Relaxed crystal structures

Bi8Te3 (R-3m), relaxed in vdW-DF-cx:
{"group": "R-3m", "cell": {"a": 4.479, "c": 65.042}, "sites": [["Bi", "6c", 0, 0, 0.0923], ["Bi", "6c", 0, 0, 0.1794], ["Bi", "6c", 0, 0, 0.3635], ["Bi", "6c", 0, 0, 0.4511], ["Te", "3a", 0, 0, 0], ["Te", "6c", 0, 0, 0.277]]}

Bi2Te3 (P-3m1), relaxed in vdW-DF-cx:
{"group": "P-3m1", "cell": {"a": 4.355, "c": 10.583}, "sites": [["Te", "1a", 0, 0, 0], ["Bi", "2d", "1/3", "2/3", 0.1929], ["Te", "2d", "1/3", "2/3", 0.6419]]}

Bi2Te3 (P63/mmc), relaxed in vdW-DF-cx:
{"group": "P6_3/mmc", "cell": {"a": 4.368, "c": 20.571}, "sites": [["Bi", "4e", 0, 0, 0.1492], ["Te", "2c", "1/3", "2/3", 0.25], ["Te", "4f", "1/3", "2/3", 0.5645]]}

Bi2Te3 (P63/mmc), relaxed in vdW-DF-cx:
{"group": "P6_3/mmc", "cell": {"a": 4.34, "c": 21.375}, "sites": [["Te", "2b", 0, 0, 0.25], ["Bi", "4f", "1/3", "2/3", 0.1526], ["Te", "4f", "1/3", "2/3", 0.5706]]}

Bi2Te3 (R-3m), relaxed in vdW-DF-cx:
{"group": "R-3m", "cell": {"a": 4.353, "c": 63.04}, "sites": [["Bi", "6c", 0, 0, 0.049], ["Bi", "6c", 0, 0, 0.1149], ["Te", "6c", 0, 0, 0.4153], ["Te", "6c", 0, 0, 0.6879], ["Te", "6c", 0, 0, 0.8093]]}
